Relaxed structures: Zn0.0625Cd0.9375Te/Zn0.1875Cd0.6875Mg0.125Te on CdTe(001)

Each layer is strained to the substrate's lattice, and an alloy is one quasirandom cell.

Bulk Zn0.1875Cd0.6875Mg0.125Te, strained in its (001) plane (11 Cd, 2 Mg, 16 Te and 3 Zn atoms), relaxed in r2SCAN+rVV10:
32
Lattice="9.232 0 0 0 9.232 0 0 0 12.6052" pbc="T T T"
Zn 0.037 0.036 0.783
Cd 4.576 0.036 0.795
Cd 0.04 4.59 0.765
Cd 4.571 4.579 0.786
Te 7.03 0.016 2.237
Te 6.927 4.615 2.334
Te 2.2 0.104 2.357
Te 2.299 4.514 2.455
Zn 2.278 2.283 3.902
Cd 6.944 2.286 3.919
Cd 2.281 6.952 3.908
Cd 6.949 6.959 3.914
Te 0.109 2.281 5.445
Te 4.502 2.292 5.386
Te 4.605 6.926 5.513
Te 0.009 6.954 5.574
Mg 0.053 0.045 7.109
Cd 4.562 0.039 7.091
Cd 0.045 4.573 7.095
Cd 4.557 4.564 7.093
Te 6.945 0.011 8.611
Te 6.925 4.609 8.664
Te 2.287 0.078 8.772
Te 2.292 4.52 8.816
Zn 2.281 2.279 10.273
Cd 6.948 2.288 10.271
Mg 2.305 6.934 10.265
Cd 6.965 6.949 10.272
Te 4.511 2.304 11.724
Te 0.101 2.205 11.82
Te 4.597 6.925 11.821
Te 0.052 7.036 11.912

A superlattice of the two layers (39 Cd, 2 Mg, 48 Te and 7 Zn atoms), relaxed in r2SCAN:
96
Lattice="9.232 0 0 0 9.232 0 0 0 38.2902" pbc="T T T"
Cd 4.602 4.591 0.73
Zn 0.026 0.028 0.807
Cd 4.609 0.024 0.787
Cd 0.016 4.599 0.768
Te 2.216 0.006 2.328
Te 7.032 0.028 2.287
Te 2.322 4.616 2.396
Te 6.913 4.599 2.359
Cd 6.941 6.95 3.945
Cd 2.298 2.291 3.998
Cd 6.941 2.291 3.99
Cd 2.297 6.947 3.989
Te 0 2.312 5.64
Te 4.622 2.305 5.613
Te 4.631 6.932 5.594
Te 9.223 6.923 5.62
Cd 4.621 9.229 7.243
Cd 4.621 4.623 7.254
Cd 9.231 4.622 7.264
Cd 9.231 9.228 7.255
Te 2.313 -0.001 8.876
Te 6.922 0 8.88
Te 2.304 4.617 8.9
Te 6.931 4.617 8.905
Cd 2.287 2.295 10.528
Cd 6.946 2.295 10.529
Cd 2.287 6.937 10.526
Cd 6.946 6.937 10.527
Te 4.618 2.322 12.133
Te 4.617 6.91 12.126
Te 9.231 2.206 12.204
Te 0 7.023 12.196
Cd 9.229 4.618 13.721
Cd 4.619 9.229 13.736
Zn 9.228 9.226 13.705
Cd 4.62 4.619 13.781
Te 2.192 9.225 15.219
Te 7.04 9.217 15.235
Te 2.283 4.621 15.376
Te 6.951 4.63 15.391
Cd 2.255 2.253 16.921
Cd 6.978 2.254 16.925
Cd 2.258 6.978 16.943
Cd 6.981 6.978 16.982
Te 4.615 2.285 18.477
Te 4.601 6.943 18.526
Te 0.002 2.187 18.632
Te 0.025 7.048 18.681
Cd 0.023 4.599 20.138
Cd 4.586 4.593 20.114
Zn 0.024 0.026 20.187
Cd 4.591 0.019 20.156
Te 7.022 9.226 21.642
Te 2.211 0.1 21.72
Te 6.914 4.627 21.717
Te 2.311 4.508 21.796
Zn 2.281 2.284 23.27
Cd 6.938 2.289 23.294
Cd 2.285 6.941 23.274
Cd 6.944 6.948 23.324
Te 0.11 2.277 24.817
Te 4.496 2.29 24.768
Te 4.592 6.921 24.905
Te 0.021 6.949 24.957
Mg 0.047 0.043 26.483
Cd 4.553 0.038 26.48
Cd 0.045 4.565 26.48
Cd 4.549 4.558 26.482
Te 6.944 0.008 27.996
Te 6.922 4.607 28.048
Te 2.273 0.077 28.157
Te 2.288 4.524 28.207
Zn 2.282 2.28 29.66
Cd 6.942 2.287 29.66
Mg 2.295 6.936 29.652
Cd 6.953 6.945 29.665
Te 4.506 2.314 31.123
Te 0.101 2.21 31.202
Te 4.581 6.912 31.221
Te 0.049 7.03 31.298
Zn 0.041 0.038 32.763
Cd 4.568 0.034 32.787
Cd 0.041 4.586 32.768
Cd 4.56 4.576 32.823
Te 7.035 0.032 34.207
Te 2.193 0.112 34.353
Te 6.94 4.606 34.355
Te 2.274 4.511 34.501
Zn 2.259 2.265 35.944
Cd 6.972 2.266 35.942
Cd 2.258 6.976 35.925
Cd 6.98 6.986 35.886
Te 4.513 2.28 37.378
Te 0.103 2.197 37.529
Te 4.631 6.947 37.456
Te 9.224 7.048 37.611
